Relaxed surfaces of Nb4O5 (Cmmm)

Miller indices refer to the conventional cell with roughly a = 4.1 Å, b = 12.8 Å, c = 4.1 Å. A slab's termination, or an adsorbate's site, needn't be the most stable one. Unless it was free, the lattice is the bulk crystal's, which may come from another functional.

A (010) slab with H added as an adsorbate (HNb32O40), relaxed in RPBE with the first 36 atoms held:
73
Lattice="0 8.5171 0 -8.3044 -4.2586 0 0 0 25.5406" pbc="T T F"
O -6.228 -2.129 6.16
O -4.152 0 6.194
O 0 0 6.194
O -6.228 2.129 6.16
O -2.076 2.129 6.16
O -4.152 4.259 6.194
O 0 4.259 6.194
O -2.076 6.388 6.16
Nb -4.152 -2.129 6.279
Nb -4.152 2.129 6.279
Nb 0 2.129 6.279
Nb 0 6.388 6.279
Nb -6.228 -2.129 8.263
O -6.228 0 8.31
Nb -4.152 0 8.252
O -2.076 0 8.31
Nb 0 0 8.252
Nb -6.228 2.129 8.263
Nb -2.076 2.129 8.263
O -6.228 4.259 8.31
Nb -4.152 4.259 8.252
O -2.076 4.259 8.31
Nb 0 4.259 8.252
Nb -2.076 6.388 8.263
O -6.228 -2.129 10.352
Nb -4.152 -2.129 10.384
O -4.152 0 10.423
O 0 0 10.423
O -6.228 2.129 10.352
Nb -4.152 2.129 10.384
O -2.076 2.129 10.352
Nb 0 2.129 10.384
O -4.152 4.259 10.423
O 0 4.259 10.423
O -2.076 6.388 10.352
Nb 0 6.388 10.384
Nb -8.303 -4.257 12.647
O -4.151 -2.129 12.615
Nb -4.152 0 12.643
O -4.153 2.13 12.615
O 0 2.131 12.611
Nb -4.15 4.259 12.643
O 0 6.387 12.611
Nb -8.303 -0.001 12.654
O -6.226 0.001 12.693
O -2.075 0.001 12.674
O -6.228 4.259 12.674
O -2.077 4.259 12.693
O -6.227 -2.129 14.722
O -6.228 2.131 14.725
O -2.077 2.129 14.723
O -2.076 6.389 14.726
Nb -4.152 -2.128 14.799
Nb -6.232 0 14.793
Nb -2.091 0.001 14.758
Nb -4.152 2.131 14.799
Nb 0 2.146 14.781
Nb -6.213 4.259 14.758
Nb -2.072 4.259 14.793
Nb 0 6.375 14.776
O -4.152 -2.128 16.846
Nb -4.131 0 16.781
O -4.152 2.131 16.846
O 0 2.141 16.833
Nb -4.173 4.259 16.781
Nb 0 4.259 16.784
O 0 6.378 16.831
O -6.226 0.001 16.879
O -2.087 0.002 16.865
O -6.217 4.26 16.865
O -2.078 4.26 16.879
Nb 0 8.514 16.867
H 0 8.508 18.68
